Relaxed structures from a DFT study of an N vacancy near the interface of Si3N4 on the polar faces of Al0.25Ga0.75N

They can include metastable forms and reference structures, such as a clean host or a free molecule. Learned potentials proposed many of the starting structures, and made any amorphous part.

A periodic cell (Al20Ga55H21N145Si50, charge +1), relaxed in HSE06:
291
Lattice="11.4786 0 0 -0.4415 11.4701 0 -0.3003 -0.2072 23.7841" pbc="T T T"
H 7.358 10.299 0.019
N 10.185 1.193 0.419
N 0.038 6.634 0.536
N 9.171 4.417 0.671
N 6.995 1.986 0.803
N 3.823 2.714 0.834
N 0.731 3.529 0.82
N 6.085 5.031 0.764
N 10.576 9.686 0.833
N 4.298 11.082 0.774
N 8.307 7.379 0.918
N 5.245 8.044 0.92
N 2.122 8.91 0.856
N 3.094 5.801 0.981
N 7.488 10.425 1.011
N 1.627 0.433 1.118
Al 0.398 1.688 1.073
Ga 8.741 2.516 1.233
Ga 10.139 7.858 1.335
Al 9.266 10.973 1.32
Ga 6.549 0.273 1.409
Ga 5.691 3.199 1.395
Ga 10.939 4.887 1.392
Ga 7.829 5.581 1.439
Ga 1.784 7.052 1.378
Ga 3.398 0.908 1.462
Ga 2.574 4.089 1.46
Al 4.763 6.269 1.459
Ga 6.991 8.635 1.548
Ga 3.907 9.33 1.5
Al 0.834 10.169 1.466
N 8.841 2.51 3.239
N 9.283 10.975 3.234
N 10.975 4.829 3.305
N 10.112 7.838 3.295
N 6.543 0.205 3.36
N 3.505 0.953 3.401
N 5.673 3.315 3.355
N 2.55 4.015 3.404
N 7.833 5.546 3.362
N 4.828 6.322 3.377
N 1.737 7.106 3.373
N 3.908 9.319 3.425
N 0.873 10.062 3.359
N 6.965 8.624 3.454
Ga 10.204 1.284 3.938
Ga 7.023 2.007 3.926
Al 3.039 5.815 3.921
Ga 1.747 0.389 3.963
Ga 3.919 2.755 4.006
Ga 0.783 3.487 3.992
Ga 9.207 4.289 3.953
Al 6.097 5.053 3.978
Ga -0.025 6.601 4.002
Ga 8.337 7.341 3.983
Al 5.23 8.075 4.02
Al 2.162 8.832 4.019
Ga 10.551 9.639 3.951
Ga 7.479 10.45 3.973
Ga 4.375 11.13 4.049
N 3.006 5.832 5.844
N 1.706 0.456 5.904
N 10.125 1.229 5.887
N 7.005 1.955 5.893
N 3.908 2.747 5.936
N 0.782 3.533 5.931
N 9.261 4.298 5.896
N 6.117 5.038 5.859
N -0.023 6.552 5.944
N 8.345 7.357 5.914
N 5.204 8.125 5.895
N 2.177 8.844 5.909
N 10.546 9.645 5.89
N 7.441 10.457 5.918
N 4.384 11.125 5.99
Al 6.566 0.212 6.54
Ga 8.777 2.497 6.514
Ga 5.686 3.256 6.54
Ga 2.584 4.047 6.535
Al 10.986 4.799 6.534
Ga 7.881 5.555 6.504
Ga 4.783 6.315 6.52
Al 1.732 7.083 6.502
Ga 10.12 7.866 6.545
Ga 6.988 8.643 6.51
Al 3.909 9.358 6.536
Ga 9.226 10.916 6.549
Ga 3.477 0.963 6.582
Ga 0.397 1.733 6.587
Ga 0.84 10.129 6.569
N 6.548 0.213 8.437
N 11 4.785 8.422
N 7.836 5.549 8.434
N 1.734 7.089 8.386
N 6.955 8.624 8.449
N 3.932 9.325 8.419
N 3.433 0.996 8.531
N 0.428 1.695 8.539
N 8.769 2.497 8.451
N 5.641 3.279 8.491
N 2.619 4.002 8.487
N 4.834 6.31 8.474
N 10.114 7.906 8.479
N 0.855 10.186 8.527
N 9.222 10.913 8.495
Ga 9.206 4.306 9.036
Ga -0.031 6.598 9.036
Ga 8.321 7.355 9.024
Al 5.232 8.085 9.036
Ga 10.095 1.231 9.121
Ga 6.991 1.995 9.099
Al 3.908 2.755 9.113
Ga 0.852 3.514 9.145
Al 6.114 5.029 9.057
Ga 3.03 5.811 9.1
Ga 2.164 8.85 9.12
Ga 7.437 10.405 9.093
Ga 4.323 11.128 9.075
Al 1.728 0.448 9.182
Ga 10.566 9.69 9.202
N 6.133 4.996 10.947
N 8.346 7.378 10.928
N 5.216 8.08 10.92
N 3.908 2.762 11.008
N 9.2 4.309 10.955
N 2.97 5.838 11.042
N -0.014 6.637 10.955
N 4.271 11.043 11.01
N 1.693 0.448 11.098
N 10.073 1.292 11.058
N 7.043 1.978 11.065
N 0.824 3.494 11.134
N 2.183 8.802 11.082
N 7.436 10.408 11.052
N 10.561 9.752 11.214
Ga 10.971 4.862 11.535
Ga 6.471 0.165 11.599
Al 8.791 2.576 11.584
Ga 5.675 3.226 11.637
Ga 7.865 5.616 11.586
Ga 4.788 6.267 11.564
Ga 10.101 7.896 11.609
Ga 6.986 8.592 11.57
Al 3.931 9.26 11.608
Ga 3.482 0.963 11.714
Al 0.358 1.705 11.656
Al 1.673 7.067 11.683
Ga 2.609 4.054 11.79
Ga 9.134 11.025 11.766
Ga 0.947 10.112 11.873
H 0.238 1.505 13.233
H 3.714 1.122 13.295
N 6.096 0.024 13.43
N 8.942 2.946 13.387
N 10.796 5.197 13.459
N 8.076 5.766 13.498
N 5.011 6.099 13.459
N 9.986 7.811 13.499
N 6.974 8.274 13.455
N 1.387 7.155 13.553
N 4.054 8.684 13.557
N 5.572 3.139 13.738
N 2.948 4.279 13.665
N 9.02 0.005 13.81
N 1.574 9.832 13.814
H -0.019 4.534 13.884
Si 9.151 4.564 13.934
H 4.261 9.617 13.948
H 6.542 3.394 13.955
Si 8.39 7.408 14.009
Si 5.484 7.61 14.044
Si -0.22 6.839 14.118
Si 4.549 4.651 14.222
H 0.45 2.653 14.311
Si 2.379 8.346 14.316
H 9.318 10.984 14.363
Si 5.61 1.354 14.458
Si 6.955 11.195 14.493
Si 8.84 1.728 14.57
N 0.554 3.391 15.017
Si 2.172 3.909 15.131
Si 0.9 10.608 15.107
N 7.262 1.39 15.156
N 1.53 0.809 15.38
N 10.675 10.657 15.523
N 9.201 4.317 15.601
N 3.368 2.75 15.716
N 8.455 7.855 15.715
N 4.658 0.481 15.773
N 10.1 1.841 15.768
N 5.68 7.657 15.756
N 6.583 10.183 15.792
N -0.394 6.79 15.87
Si 10.614 3.462 16.029
N 4.697 4.842 15.954
N 2.802 8.052 16.009
Si -0.095 0.814 16.125
Si 3.024 1.188 16.147
H 9.036 5.109 16.206
N 1.939 5.257 16.26
Si 7.026 8.592 16.289
Si 9.796 7.585 16.746
Si 4.366 7.937 16.748
N 1.278 10.028 16.747
Si 4.529 3.353 16.848
Si 5.262 10.872 16.775
H 6.404 2.06 16.93
Si 0.483 5.756 17.007
Si 3.433 5.402 17.058
Si -0.373 10.202 17.141
Si 2.503 9.169 17.442
N 4.235 9.584 17.381
N 11.06 4.221 17.473
N 5.683 2.368 17.588
H 6.793 6.062 17.706
N 2.586 1.365 17.794
N 10.291 8.92 17.783
N -0.15 0.319 17.851
N 9.389 6.438 17.945
N 6.832 0.128 18.034
N 4.044 6.712 17.955
N 7.069 8.772 18.006
N 3.492 4.016 18.07
H 2.017 0.632 18.188
N 0.591 6.753 18.444
H 8.741 2.156 18.481
Si 7.918 6.007 18.654
Si 7.354 10.365 18.724
Si 2.665 2.741 18.797
Si 10.047 3.902 18.903
Si 5.9 1.287 19.01
N 9.631 2.219 18.966
Si 10.346 0.691 19.245
N 8.342 4.443 19.205
Si 10.554 6.524 19.227
N 2.1 8.856 19.183
N 8.963 10.679 19.343
Si 10.096 9.307 19.477
Si 6.484 8.133 19.565
Si 4.258 6.291 19.672
N 4.968 -0.051 19.817
N 1.292 3.045 19.833
Si 1.591 7.28 19.783
N 10.917 4.989 19.936
N 3.787 2.309 20.002
N 5.408 4.918 20.042
N 2.548 5.874 20.127
N 7.484 6.875 20.107
N 4.879 7.936 20.124
N 6.379 2.496 20.232
N 9.885 7.787 20.169
N 6.621 9.762 20.165
Si 7.087 4.068 20.292
N 2.122 0.328 20.362
N -0.04 9.9 20.433
Si 1.703 10.071 20.417
Si 1.117 4.679 20.453
Si 4.878 3.378 20.616
Si 4.769 9.748 20.647
Si 3.755 0.741 20.655
Si 1.109 1.609 20.891
H -0.401 10.712 20.944
N 10.967 0.949 20.973
Si 8.678 7.396 21.316
H 0.136 8.239 21.346
N 0.685 7.382 21.403
N 3.125 9.898 21.519
Si 7.241 10.104 21.756
N 8.341 0.302 21.982
N 7.331 4.337 22.035
N 0.771 4.85 22.176
N 9.533 6.049 22.218
N 8.191 8.766 22.179
N 4.039 0.941 22.34
H 7.53 0.859 22.266
Si 9.776 1.275 22.302
N 4.491 3.65 22.276
N 5.518 10.157 22.255
N 1.621 2.277 22.416
N 10.087 3.052 22.362
H 5.44 6.152 22.402
Si -0.178 6.257 22.485
Si 8.939 4.428 22.678
Si 5.747 4.761 22.79
Si 4.039 10.83 22.8
Si 3.41 2.417 22.894
Si 0.342 3.378 22.861
H 1.882 8.692 23.62
H 10.237 9.457 23.594
H 7.953 7.336 23.693
H 4.978 7.887 23.684

A periodic cell (Al20Ga55H21N145Si50, net moment 1 μB), relaxed in HSE06:
291
Lattice="11.4786 0 0 -0.4415 11.4701 0 -0.3003 -0.2072 23.7841" pbc="T T T"
H 7.279 10.313 0.01
N 10.139 1.175 0.367
N 0.034 6.631 0.543
N 9.167 4.416 0.672
N 6.966 1.986 0.788
N 3.814 2.725 0.831
N 0.717 3.504 0.846
N 6.08 5.036 0.765
N 10.572 9.688 0.841
N 4.274 11.089 0.772
N 8.303 7.383 0.922
N 5.23 8.051 0.921
N 2.099 8.935 0.879
N 3.083 5.813 0.974
N 7.456 10.424 0.996
N 1.578 0.485 1.145
Ga 8.716 2.508 1.226
Al 0.253 1.68 1.304
Ga 10.141 7.861 1.344
Al 9.241 10.965 1.306
Ga 6.527 0.281 1.419
Ga 5.677 3.201 1.401
Ga 10.942 4.868 1.413
Ga 7.829 5.582 1.442
Ga 1.778 7.067 1.388
Ga 3.358 0.926 1.469
Ga 2.56 4.096 1.465
Al 4.753 6.274 1.46
Ga 6.98 8.637 1.549
Ga 3.892 9.342 1.51
Al 0.818 10.215 1.499
N 8.773 2.533 3.233
N 9.236 10.919 3.223
N 11.005 4.791 3.326
N 10.124 7.829 3.302
N 6.543 0.206 3.367
N 3.549 0.965 3.4
N 5.674 3.332 3.357
N 2.593 4.057 3.407
N 7.841 5.555 3.365
N 4.833 6.334 3.378
N 1.739 7.127 3.384
N 3.905 9.326 3.433
N 0.873 10.122 3.39
N 6.956 8.617 3.456
Ga 10.2 1.287 3.776
Ga 7.007 2.014 3.929
Ga 9.218 4.283 3.947
Al 3.048 5.837 3.927
Ga 10.555 9.65 3.948
Ga 1.738 0.524 3.967
Ga 3.928 2.769 4.003
Ga 0.864 3.404 4.009
Al 6.103 5.063 3.976
Ga -0.016 6.58 4.003
Ga 8.343 7.347 3.979
Al 5.226 8.081 4.021
Al 2.147 8.868 4.023
Ga 7.471 10.443 3.971
Ga 4.375 11.139 4.05
N 10.144 1.238 5.807
N 1.726 0.455 5.936
N 7.006 1.958 5.9
N 3.916 2.755 5.942
N 9.268 4.304 5.897
N 6.122 5.046 5.861
N 3.014 5.844 5.854
N 8.349 7.362 5.915
N 5.208 8.132 5.9
N 2.182 8.849 5.917
N 10.552 9.649 5.892
N 7.441 10.46 5.922
N 0.797 3.548 5.957
N -0.018 6.558 5.95
N 4.39 11.129 5.998
Al 6.569 0.215 6.537
Ga 8.798 2.489 6.478
Ga 5.692 3.261 6.538
Ga 2.592 4.055 6.539
Al 10.995 4.803 6.528
Ga 7.889 5.558 6.498
Ga 4.79 6.322 6.519
Al 1.736 7.091 6.5
Ga 10.125 7.874 6.538
Ga 6.994 8.649 6.507
Al 3.912 9.365 6.535
Ga 9.237 10.94 6.512
Ga 3.483 0.969 6.585
Ga 0.401 1.735 6.561
Ga 0.847 10.14 6.561
N 6.553 0.216 8.439
N 8.778 2.496 8.432
N 11.003 4.791 8.425
N 7.84 5.552 8.434
N 1.739 7.093 8.389
N 3.936 9.328 8.423
N 3.443 1.002 8.542
N 0.43 1.698 8.533
N 5.649 3.284 8.495
N 2.629 4.008 8.496
N 4.84 6.315 8.479
N 10.117 7.91 8.479
N 6.96 8.627 8.451
N 0.86 10.188 8.532
N 9.228 10.922 8.476
Ga 9.211 4.304 9.023
Ga -0.028 6.602 9.03
Ga 8.326 7.358 9.018
Al 5.237 8.089 9.033
Ga 10.101 1.235 9.108
Ga 7.002 1.999 9.085
Al 3.916 2.759 9.113
Ga 0.856 3.515 9.131
Al 6.121 5.033 9.053
Ga 3.035 5.816 9.098
Ga 2.167 8.855 9.116
Ga 7.447 10.41 9.079
Ga 4.328 11.132 9.072
Al 1.732 0.453 9.171
Ga 10.568 9.696 9.187
N 9.203 4.309 10.948
N 6.138 5 10.947
N 8.351 7.379 10.926
N 5.22 8.083 10.92
N 3.915 2.765 11.011
N 2.974 5.842 11.044
N -0.011 6.64 10.954
N 7.442 10.409 11.045
N 4.276 11.044 11.011
N 1.699 0.452 11.096
N 10.077 1.294 11.052
N 7.05 1.979 11.059
N 0.829 3.496 11.129
N 2.186 8.804 11.083
N 10.564 9.755 11.209
Ga 10.975 4.863 11.525
Ga 6.477 0.166 11.592
Al 0.362 1.708 11.646
Al 8.795 2.577 11.577
Ga 5.682 3.228 11.631
Ga 7.871 5.617 11.58
Ga 4.792 6.269 11.56
Ga 10.105 7.9 11.604
Ga 6.991 8.594 11.565
Al 3.935 9.262 11.605
Ga 3.488 0.965 11.707
Al 1.675 7.07 11.68
Ga 2.611 4.057 11.784
Ga 9.139 11.026 11.755
Ga 0.95 10.116 11.865
H 0.239 1.509 13.225
H 3.733 1.126 13.294
N 6.099 0.02 13.425
N 8.943 2.944 13.383
N 10.797 5.196 13.454
N 8.079 5.765 13.495
N 5.012 6.098 13.458
N 9.988 7.81 13.497
N 6.976 8.272 13.453
N 1.388 7.154 13.552
N 4.056 8.683 13.557
N 5.573 3.138 13.736
N 2.948 4.279 13.662
N 9.019 0.004 13.809
N 1.576 9.831 13.814
H -0.017 4.532 13.878
Si 9.154 4.563 13.929
H 4.262 9.615 13.948
H 6.542 3.392 13.956
Si 8.392 7.406 14.006
Si 5.486 7.609 14.042
Si -0.219 6.837 14.116
Si 4.548 4.649 14.218
H 0.449 2.65 14.307
Si 2.38 8.345 14.315
H 9.317 10.983 14.361
Si 5.605 1.35 14.45
Si 6.955 11.194 14.492
Si 8.839 1.726 14.566
N 0.553 3.388 15.012
Si 2.171 3.907 15.127
Si 0.899 10.604 15.108
N 7.26 1.39 15.152
N 1.528 0.805 15.377
N 10.674 10.652 15.522
N 9.202 4.314 15.596
N 3.366 2.747 15.71
N 8.455 7.851 15.714
N 4.656 0.476 15.77
N 10.099 1.838 15.764
N 5.68 7.655 15.754
N 6.582 10.181 15.79
N -0.395 6.785 15.868
Si 10.615 3.458 16.026
N 4.694 4.839 15.951
N 2.801 8.046 16.007
Si -0.097 0.808 16.127
Si 3.022 1.185 16.144
H 9.037 5.104 16.203
N 1.937 5.255 16.256
Si 7.026 8.589 16.289
Si 9.796 7.579 16.747
Si 4.365 7.933 16.748
N 1.277 10.022 16.747
Si 4.526 3.35 16.846
Si 5.26 10.869 16.776
H 6.401 2.057 16.929
Si 0.481 5.751 17.008
Si 3.43 5.4 17.056
Si -0.374 10.198 17.142
Si 2.501 9.162 17.445
N 4.233 9.579 17.378
N 11.059 4.216 17.47
N 5.678 2.365 17.584
H 6.798 6.055 17.701
N -0.153 0.314 17.849
N 2.581 1.365 17.788
N 10.292 8.913 17.782
N 9.391 6.431 17.944
N 6.827 0.125 18.033
N 4.041 6.708 17.954
N 7.066 8.768 18.004
N 3.487 4.013 18.063
H 2.019 0.63 18.188
N 0.591 6.747 18.443
H 8.736 2.151 18.486
Si 7.919 5.999 18.654
Si 7.349 10.361 18.727
Si 2.663 2.739 18.797
Si 10.048 3.895 18.904
Si 5.891 1.284 19.012
N 9.632 2.213 18.957
N 8.342 4.436 19.204
Si 10.556 6.516 19.23
N 2.096 8.847 19.183
Si 10.346 0.687 19.252
N 8.961 10.672 19.334
Si 10.093 9.301 19.478
Si 6.481 8.126 19.566
Si 4.257 6.282 19.674
N 4.963 -0.058 19.813
N 1.29 3.039 19.828
Si 1.589 7.268 19.789
N 10.918 4.981 19.936
N 3.799 2.301 19.984
N 5.408 4.911 20.032
N 2.548 5.864 20.132
N 7.484 6.869 20.103
N 4.875 7.927 20.123
N 6.381 2.49 20.23
N 9.883 7.78 20.167
N 6.614 9.754 20.163
Si 7.088 4.062 20.296
N 2.12 0.324 20.355
N -0.043 9.894 20.432
Si 1.701 10.067 20.417
Si 1.111 4.663 20.474
Si 4.879 3.372 20.616
Si 3.752 0.738 20.653
Si 4.762 9.743 20.65
Si 1.106 1.604 20.896
H -0.402 10.71 20.939
N 10.965 0.942 20.969
Si 8.678 7.389 21.319
H 0.13 8.219 21.349
N 0.681 7.363 21.402
N 3.119 9.895 21.517
Si 7.237 10.102 21.755
N 8.323 0.298 21.935
N 7.33 4.333 22.035
H 7.509 0.863 22.191
N 0.757 4.824 22.193
N 9.532 6.043 22.216
N 8.185 8.761 22.169
N 4.041 0.943 22.333
Si 9.762 1.26 22.315
N 4.489 3.648 22.271
N 5.508 10.151 22.253
N 1.635 2.282 22.401
N 10.083 3.042 22.36
H 5.442 6.144 22.394
Si -0.18 6.24 22.501
Si 8.943 4.417 22.683
Si 5.746 4.756 22.794
Si 4.031 10.833 22.805
Si 3.401 2.416 22.895
Si 0.337 3.341 22.894
H 1.853 8.725 23.642
H 10.265 9.462 23.603
H 7.954 7.341 23.697
H 4.96 7.898 23.686

A periodic cell (Al20Ga55H21N145Si50, net moment 1 μB), relaxed in HSE06:
291
Lattice="11.4786 0 0 -0.4415 11.4701 0 -0.3003 -0.2072 23.7841" pbc="T T T"
H 7.449 10.282 0.081
N 0.018 6.608 0.545
N 9.148 4.395 0.678
Al 0.295 1.578 0.795
N 3.791 2.702 0.824
N 0.71 3.478 0.769
N 6.057 5.015 0.782
N 4.274 11.068 0.775
N 6.95 1.975 0.854
N 8.272 7.358 0.94
N 5.2 8.021 0.941
N 2.075 8.892 0.887
N 10.506 9.68 0.919
N 3.055 5.769 1.012
N 1.594 0.405 1.082
N 10.051 1.197 1.067
N 7.454 10.392 1.084
Ga 6.522 0.255 1.444
Ga 8.696 2.472 1.361
Ga 5.648 3.18 1.42
Ga 10.92 4.815 1.393
Ga 1.75 7.03 1.401
Ga 10.111 7.833 1.361
Ga 3.342 0.894 1.455
Ga 2.516 4.047 1.463
Ga 7.812 5.552 1.456
Al 4.725 6.242 1.48
Ga 3.865 9.322 1.509
Al 0.78 10.163 1.494
Al 9.207 10.953 1.539
Ga 6.948 8.608 1.577
N 10.948 4.769 3.316
N 10.082 7.791 3.326
N 6.495 0.18 3.403
N 3.447 0.935 3.403
N 8.751 2.514 3.373
N 5.621 3.3 3.383
N 2.5 3.988 3.413
N 7.797 5.527 3.383
N 4.787 6.297 3.398
N 1.699 7.089 3.396
N 3.865 9.301 3.438
N 0.823 10.065 3.39
N 9.208 10.885 3.416
N 6.915 8.588 3.487
Ga 10.138 1.252 3.949
Al 2.995 5.784 3.924
Ga 1.64 0.443 3.961
Ga 6.962 1.989 3.979
Ga 3.868 2.733 4.012
Ga 0.744 3.389 4.009
Ga 9.171 4.276 3.997
Al 6.06 5.032 3.995
Ga -0.056 6.546 4.011
Ga 8.3 7.316 4.003
Al 5.181 8.05 4.036
Al 2.114 8.829 4.029
Ga 10.524 9.588 4.011
Ga 7.409 10.409 4.042
Ga 4.312 11.119 4.06
N 1.673 0.436 5.931
N 10.086 1.209 5.929
N 6.957 1.934 5.945
N 9.233 4.291 5.942
N 6.087 5.02 5.88
N 2.974 5.809 5.856
N 8.313 7.339 5.939
N 5.167 8.104 5.915
N 2.146 8.825 5.925
N 10.524 9.612 5.946
N 3.871 2.727 5.95
N 0.751 3.511 5.96
N -0.051 6.524 5.961
N 7.389 10.43 5.98
N 4.342 11.108 6.009
Ga 8.743 2.478 6.528
Ga 2.546 4.025 6.544
Ga 7.85 5.539 6.524
Ga 4.748 6.294 6.527
Al 1.703 7.063 6.504
Ga 6.951 8.616 6.534
Al 3.875 9.341 6.546
Al 6.519 0.192 6.57
Ga 3.435 0.944 6.592
Ga 0.362 1.71 6.603
Ga 5.644 3.24 6.558
Al 10.964 4.776 6.555
Ga 10.094 7.835 6.566
Ga 0.817 10.116 6.584
Ga 9.193 10.896 6.561
N 10.982 4.769 8.446
N 1.715 7.072 8.393
N 3.912 9.311 8.432
N 6.518 0.198 8.467
N 3.41 0.983 8.55
N 8.744 2.485 8.473
N 5.614 3.269 8.512
N 2.598 3.988 8.502
N 7.811 5.536 8.455
N 4.812 6.296 8.487
N 10.094 7.884 8.502
N 6.933 8.604 8.473
N 0.839 10.171 8.55
N 9.199 10.896 8.515
N 0.407 1.68 8.564
Ga 9.185 4.293 9.042
Ga -0.047 6.582 9.045
Ga 8.301 7.339 9.037
Al 5.211 8.07 9.043
Ga 10.073 1.217 9.126
Ga 6.967 1.984 9.105
Al 3.885 2.74 9.124
Al 6.092 5.017 9.067
Ga 3.011 5.795 9.103
Ga 2.146 8.832 9.123
Ga 7.415 10.39 9.098
Ga 4.295 11.114 9.089
Al 1.708 0.435 9.195
Ga 0.833 3.497 9.155
Ga 10.547 9.674 9.205
N 8.339 7.368 10.941
N 5.209 8.073 10.927
N 3.896 2.751 11.02
N 9.19 4.307 10.963
N 6.123 4.988 10.957
N 2.963 5.829 11.047
N -0.018 6.628 10.965
N 4.258 11.033 11.026
N 1.682 0.44 11.115
N 10.061 1.285 11.066
N 7.031 1.97 11.071
N 0.817 3.486 11.148
N 2.178 8.786 11.083
N 7.426 10.399 11.058
N 10.554 9.742 11.22
Ga 10.963 4.853 11.537
Ga 6.462 0.156 11.598
Al 8.779 2.572 11.578
Ga 5.665 3.218 11.636
Ga 7.855 5.609 11.596
Ga 4.78 6.264 11.563
Ga 10.096 7.887 11.609
Ga 6.981 8.586 11.571
Al 3.923 9.25 11.612
Ga 3.472 0.954 11.728
Al 0.345 1.698 11.662
Al 1.669 7.057 11.684
Ga 2.604 4.048 11.794
Ga 9.127 11.015 11.762
Ga 0.944 10.098 11.864
H 0.216 1.519 13.241
H 3.721 1.123 13.305
N 6.108 0.027 13.431
N 8.934 2.953 13.377
N 10.799 5.194 13.463
N 8.081 5.768 13.509
N 5.027 6.107 13.454
N 9.997 7.807 13.5
N 6.99 8.281 13.458
N 1.4 7.145 13.556
N 4.073 8.677 13.557
N 5.588 3.142 13.734
N 2.967 4.292 13.662
N 9.03 0.003 13.799
N 1.619 9.819 13.787
H 6.562 3.397 13.934
H -0.01 4.534 13.882
Si 9.154 4.564 13.936
H 4.271 9.613 13.946
Si 8.402 7.411 14.011
Si 5.504 7.614 14.045
Si -0.209 6.837 14.117
Si 4.571 4.659 14.212
H 0.482 2.678 14.297
Si 2.402 8.333 14.311
H 9.337 10.985 14.341
Si 5.635 1.363 14.455
Si 6.971 11.197 14.487
Si 8.856 1.729 14.55
N 0.588 3.4 15.02
N 7.285 1.394 15.15
Si 2.203 3.927 15.133
Si 0.956 10.611 15.069
N 1.587 0.815 15.322
N 10.725 10.659 15.447
N 9.213 4.312 15.604
N 10.136 1.849 15.714
N 3.407 2.773 15.707
N 8.474 7.864 15.715
N 4.688 0.498 15.769
N 5.704 7.669 15.755
N 6.606 10.193 15.791
N 4.734 4.867 15.937
N -0.372 6.798 15.866
Si -0.047 0.823 16.035
Si 10.639 3.468 16.02
N 2.827 8.052 16.006
Si 3.061 1.207 16.122
H 9.058 5.11 16.203
N 1.973 5.271 16.266
Si 7.048 8.604 16.291
Si 9.821 7.596 16.741
Si 4.393 7.956 16.747
N 1.31 10.039 16.715
Si 4.58 3.378 16.83
Si 5.289 10.891 16.776
H 6.447 2.069 16.913
Si 0.511 5.771 17.005
Si 3.476 5.426 17.051
Si -0.348 10.216 17.078
Si 2.524 9.181 17.431
N 4.253 9.603 17.366
N 11.083 4.248 17.453
N 5.734 2.394 17.57
N -0.112 0.343 17.743
H 6.818 6.091 17.709
N 2.611 1.394 17.76
N 10.323 8.944 17.753
N 9.412 6.459 17.945
N 6.856 0.151 18.023
N 4.083 6.734 17.954
N 7.09 8.795 18.006
N 3.558 4.043 18.055
H 2.07 0.654 18.177
H 8.726 2.217 18.335
N 0.613 6.773 18.439
Si 7.94 6.037 18.66
Si 7.386 10.393 18.715
N 9.616 2.253 18.819
Si 2.734 2.768 18.764
Si 10.053 3.935 18.87
Si 5.927 1.32 19.008
Si 10.369 0.745 19.089
N 8.361 4.477 19.214
Si 10.578 6.545 19.23
N 2.127 8.872 19.17
N 9.005 10.722 19.273
Si 10.132 9.342 19.451
Si 6.525 8.166 19.574
Si 4.292 6.323 19.674
N 5.023 -0.039 19.811
N 1.377 3.103 19.782
Si 1.611 7.303 19.782
N 3.864 2.302 19.949
N 10.943 4.999 19.916
N 5.428 4.944 20.044
N 2.58 5.909 20.121
N 7.513 6.901 20.111
N 4.918 7.971 20.122
N 6.418 2.525 20.228
N 9.907 7.824 20.156
N 6.686 9.794 20.174
N 2.183 0.346 20.313
Si 7.107 4.102 20.302
Si 1.153 4.709 20.439
N -0.004 9.935 20.407
Si 1.743 10.093 20.401
Si 3.808 0.747 20.646
Si 4.908 3.395 20.613
N 11.041 1.044 20.707
Si 4.82 9.782 20.653
Si 1.177 1.652 20.791
H -0.352 10.782 20.861
Si 8.71 7.416 21.324
N 0.693 7.39 21.401
H 0.145 8.248 21.352
N 3.166 9.92 21.505
Si 7.3 10.136 21.777
N 8.491 0.308 22.008
N 7.322 4.365 22.045
Si 9.98 1.282 22.103
N 0.788 4.855 22.157
N 9.542 6.052 22.209
N 8.223 8.778 22.193
N 4.066 0.955 22.33
N 1.648 2.292 22.342
N 10.085 3.066 22.315
N 4.488 3.657 22.265
N 5.563 10.203 22.256
H 7.734 0.89 22.376
H 5.423 6.154 22.427
Si -0.172 6.252 22.493
Si 8.93 4.422 22.692
Si 0.349 3.369 22.823
Si 5.737 4.763 22.81
Si 4.065 10.846 22.807
Si 3.409 2.42 22.884
H 1.823 8.684 23.65
H 7.925 7.312 23.715
H 4.94 7.856 23.706
H 10.101 9.502 23.685
